Relaxed surfaces of BaNi3Si2 (P63/mmc)

Miller indices refer to the conventional cell with roughly a = 3.9 Å, c = 14.8 Å. A slab's termination, or an adsorbate's site, needn't be the most stable one. Unless it was free, the lattice is the bulk crystal's, which may come from another functional.

A (0001) slab (4 Ba, 12 Ni and 8 Si atoms), relaxed in PBEsol:
24
Lattice="3.9316 0 0 0 6.8097 0 0 0 30.5007" pbc="T T F"
Ba 0 6.787 8.176
Ni 1.966 1.129 10.339
Si 0 2.3 10.397
Si 1.966 5.641 10.393
Ni 0 4.545 10.537
Ni 1.966 3.373 11.543
Ni 0 0.034 11.567
Si 1.966 1.136 12.685
Ni 0 2.284 12.713
Ni 1.966 5.671 12.674
Si 0 4.548 12.82
Ba 0 0.006 15.248
Ba 1.966 3.411 15.252
Si 1.966 1.143 17.681
Ni 0 2.266 17.827
Si 0 4.541 17.816
Ni 1.966 5.689 17.788
Ni 1.966 3.439 18.933
Ni 0 6.778 18.958
Ni 1.966 1.141 19.963
Si 0 2.236 20.108
Si 1.966 5.705 20.104
Ni 0 4.533 20.161
Ba 1.966 3.382 22.324

A (0001) slab (2 Ba, 6 Ni and 4 Si atoms), relaxed in PBEsol with the first 4 atoms held:
12
Lattice="3.9316 0 0 -1.9658 3.4049 0 0 0 28.007" pbc="T T F"
Ni 0 0 11.575
Ni 0 2.27 12.695
Si 1.966 1.135 12.757
Ba 0 0 15.25
Ba 0 0 8.075
Si 0 2.27 10.368
Ni 1.966 1.135 10.457
Ni 0 2.27 17.724
Si 1.966 1.135 17.777
Ni 0 0 19.027
Si 0 2.27 20.007
Ni 1.966 1.135 20.072
